Relaxed crystal structures

K2GeTeO6 (Imma), relaxed in r2SCAN:
{"group": "Imma", "cell": {"a": 7.319, "b": 7.086, "c": 10.256}, "sites": [["Ge", "4a", 0, 0, 0], ["Te", "4c", 0.25, 0.25, 0.25], ["K", "4b", 0, 0, 0.5], ["K", "4d", 0.25, 0.25, 0.75], ["O", "4e", 0, 0.25, 0.9374], ["O", "4e", 0, 0.25, 0.3208], ["O", "16j", 0.1931, 0.056, 0.1264]]}
